Relaxed point defects in Ni5ZrB2O10 (Pnma)

Each is one defect in a periodic cell, named by the atoms that it adds and removes. Nearby atoms may have rearranged, and its site needn't be the most stable one. Unless it was free, the lattice is the bulk crystal's, which may come from another functional.

One Ni vacancy (B16Ni39O80Zr8, net moment 4 μB), relaxed in r2SCAN+U:
143
Lattice="9.3267 -6.1252 0 18.6534 0 0 0 0 12.3544" pbc="T T T"
Ni 18.677 -3.009 0.026
Ni 13.932 -1.551 0.038
Ni 4.626 -1.529 0.002
Ni 9.327 0 0
O 17.299 -4.598 0.476
O 7.846 -4.436 0.458
O 7.9 -1.501 0.546
O 17.168 -1.693 0.622
O 22.275 -6.093 0.936
O 12.947 -3.128 0.942
O 3.594 -0.047 0.929
O 22.22 -3.001 0.97
Zr 11.448 -4.66 1.338
Ni 11.548 -1.58 1.404
Ni 20.914 -1.571 1.403
Zr 20.856 -4.645 1.476
B 7.219 -4.563 1.638
O 15.21 -4.614 1.718
B 16.587 -4.599 1.651
O 5.825 -1.544 1.744
O 24.483 -4.6 1.78
O 10.256 -3.097 1.777
O 19.647 -3.03 1.816
B 16.512 -1.583 1.82
B 7.207 -1.53 1.762
O 15.123 -1.527 1.81
O 10.265 -0.027 1.794
O 1.116 -0.187 1.897
Ni 13.969 -3.052 2.68
Ni 4.669 -3.019 2.691
Ni 4.648 -0.035 2.668
Ni 13.998 -0.048 2.698
O 7.974 -4.632 2.833
O 17.299 -4.589 2.86
O 7.904 -1.539 2.946
O 17.225 -1.552 3.002
O 12.606 -4.606 3.246
O 3.243 -1.538 3.232
O 12.557 -1.539 3.214
O 21.961 -4.592 3.309
Ni 9.331 -3.046 3.493
Ni 18.663 -3.024 3.518
Ni 9.325 -0.053 3.511
Ni 18.686 -0.083 3.504
O 10.532 -4.619 4.411
O 19.869 -4.603 4.43
O 5.61 -3.063 4.401
O 14.928 -3.064 4.402
B 2.546 -1.538 4.422
O 10.483 -1.545 4.417
B 11.865 -1.538 4.4
O 5.608 -0.004 4.378
O 14.928 -0.015 4.425
B 11.916 -4.606 4.456
B 21.245 -4.596 4.513
O 19.82 -1.556 4.451
Zr 16.209 -4.593 4.711
Zr 25.545 -4.607 4.673
Ni 6.894 -1.536 4.765
Ni 16.216 -1.538 4.803
O 17.611 -6.102 5.242
O 26.949 -6.099 5.231
O 8.284 -3.097 5.229
O 17.616 -3.098 5.254
O 12.616 -4.59 5.646
O 3.249 -1.528 5.627
O 12.564 -1.528 5.612
O 21.941 -4.594 5.695
Ni 13.987 -6.123 6.157
Ni 9.387 -4.593 6.175
Ni 18.712 -4.592 6.197
Ni 4.663 -3.063 6.177
Ni 13.99 -3.063 6.177
Ni 9.268 -1.533 6.157
Ni 18.593 -1.532 6.18
Ni 13.993 -0.002 6.197
O 15.416 -4.597 6.742
O 24.731 -4.597 6.728
O 6.039 -1.531 6.659
O 15.364 -1.535 6.709
O 10.364 -3.027 7.1
O 19.696 -3.028 7.126
O 1.031 -0.026 7.124
O 10.369 -0.024 7.112
Ni 11.764 -4.588 7.551
Ni 21.086 -4.59 7.589
Zr 11.772 -1.532 7.644
Zr 2.435 -1.518 7.681
B 6.735 -1.529 7.841
O 13.052 -6.111 7.929
O 8.16 -4.569 7.904
O 17.497 -4.581 7.937
B 25.435 -4.587 7.932
O 8.111 -1.522 7.925
B 16.064 -1.52 7.898
O 17.448 -1.506 7.944
O 22.372 -6.121 7.976
B 16.115 -4.587 7.954
O 13.052 -3.061 7.952
O 22.37 -3.062 7.954
Ni 18.655 -6.072 8.843
Ni 9.317 -3.102 8.836
Ni 9.294 -6.042 8.851
Ni 18.649 -3.08 8.861
O 6.019 -1.533 9.046
O 15.423 -4.587 9.141
O 24.737 -4.588 9.122
O 15.374 -1.519 9.109
O 10.756 -4.573 9.352
O 20.076 -4.586 9.408
O 10.682 -1.536 9.495
O 20.006 -1.493 9.522
Ni 13.982 -6.077 9.657
Ni 23.332 -6.09 9.687
Ni 14.012 -3.074 9.675
Ni 23.311 -3.106 9.663
O 26.865 -5.938 10.457
O 12.857 -4.599 10.544
B 11.468 -4.542 10.535
O 8.333 -3.095 10.538
O 17.715 -6.099 10.56
B 20.773 -4.595 10.593
O 22.155 -4.581 10.611
O 17.724 -3.028 10.577
O 3.497 -1.525 10.574
O 12.77 -1.511 10.637
B 20.762 -1.562 10.716
B 11.393 -1.526 10.704
Zr 7.124 -1.48 10.878
Ni 7.066 -4.555 10.951
Ni 16.432 -4.546 10.95
Zr 16.532 -1.465 11.017
O 24.386 -6.078 11.425
O 5.76 -3.124 11.385
O 15.033 -2.997 11.412
O 5.705 -0.032 11.419
O 10.813 -4.432 11.733
O 20.08 -4.624 11.808
O 20.134 -1.689 11.896
O 10.681 -1.527 11.878
Ni 14.048 -4.574 12.316
Ni 9.304 -3.116 12.328
Ni 23.354 -4.597 12.352
